Relaxed crystal structures

BaCrF6 (R-3m), relaxed in PBE:
{"group": "R-3m", "cell": {"a": 7.489, "c": 7.2}, "sites": [["Ba", "3a", 0, 0, 0], ["Cr", "3b", 0, 0, 0.5], ["F", "18h", 0.1141, 0.8859, 0.6529]]}

Ba2CuF6 (Cmce), relaxed in PBE:
{"group": "Cmce", "cell": {"a": 15.923, "b": 5.933, "c": 6.096}, "sites": [["Cu", "4a", 0, 0, 0], ["Ba", "8d", 0.348, 0, 0], ["F", "8d", 0.119, 0, 0], ["F", "8e", 0.25, 0.2478, 0.25], ["F", "8f", 0, 0.2915, 0.1492]]}

K2Ba2Cu3F12 (C2/m), relaxed in PBE:
{"group": "C2/m", "cell": {"a": 12.021, "b": 8.462, "c": 8.512, "beta": 136.17}, "sites": [["Ba", "4e", 0.25, 0.25, 0], ["K", "4f", 0.25, 0.25, 0.5], ["Cu", "2b", 0, 0.5, 0], ["Cu", "2c", 0, 0, 0.5], ["Cu", "2d", 0, 0.5, 0.5], ["F", "4i", 0.0118, 0, 0.2892], ["F", "4i", 0.2336, 0, 0.7679], ["F", "4i", 0.2747, 0, 0.2243], ["F", "4i", 0.5162, 0, 0.2468], ["F", "4g", 0, 0.2747, 0], ["F", "4h", 0, 0.2691, 0.5]]}

Cs2Ba2Cu3F12 (C2/m), relaxed in PBE:
{"group": "C2/m", "cell": {"a": 12.753, "b": 8.458, "c": 8.819, "beta": 136.81}, "sites": [["Ba", "4e", 0.25, 0.25, 0], ["Cs", "4f", 0.25, 0.25, 0.5], ["Cu", "2b", 0, 0.5, 0], ["Cu", "2c", 0, 0, 0.5], ["Cu", "2d", 0, 0.5, 0.5], ["F", "4i", 0.9675, 0, 0.2502], ["F", "4i", 0.2234, 0, 0.7268], ["F", "4i", 0.2826, 0, 0.2397], ["F", "4i", 0.4716, 0, 0.1915], ["F", "4g", 0, 0.2768, 0], ["F", "4h", 0, 0.2718, 0.5]]}

BaMnVF6 (F-43m), relaxed in PBE:
{"group": "F-43m", "cell": {"a": 8.329}, "sites": [["V", "4a", 0, 0, 0], ["Mn", "4b", 0.5, 0.5, 0.5], ["Ba", "4c", 0.25, 0.25, 0.25], ["F", "24f", 0.247, 0, 0]]}

Cs2Ba2Cr3F12 (C2/m), relaxed in PBE:
{"group": "C2/m", "cell": {"a": 12.974, "b": 8.609, "c": 8.999, "beta": 136.74}, "sites": [["Ba", "4e", 0.25, 0.25, 0], ["Cs", "4f", 0.25, 0.25, 0.5], ["Cr", "2b", 0, 0.5, 0], ["Cr", "2c", 0, 0, 0.5], ["Cr", "2d", 0, 0.5, 0.5], ["F", "4i", 0.9499, 0, 0.2336], ["F", "4i", 0.2216, 0, 0.707], ["F", "4i", 0.2818, 0, 0.2387], ["F", "4i", 0.4555, 0, 0.1709], ["F", "4g", 0, 0.2742, 0], ["F", "4h", 0, 0.2713, 0.5]]}

BaCuF4 (R-3), relaxed in PBE:
{"group": "R-3", "cell": {"a": 12.41, "c": 7.183}, "sites": [["Ba", "9d", 0.5, 0, 0.5], ["Cu", "9e", 0.5, 0, 0], ["F", "18f", 0.7955, 0.9336, 0.1587], ["F", "18f", 0.7199, 0.9667, 0.5126]]}

BaMnF6 (R-3m), relaxed in PBE:
{"group": "R-3m", "cell": {"a": 7.488, "c": 7.147}, "sites": [["Ba", "3a", 0, 0, 0], ["Mn", "3b", 0, 0, 0.5], ["F", "18h", 0.1129, 0.8871, 0.6533]]}
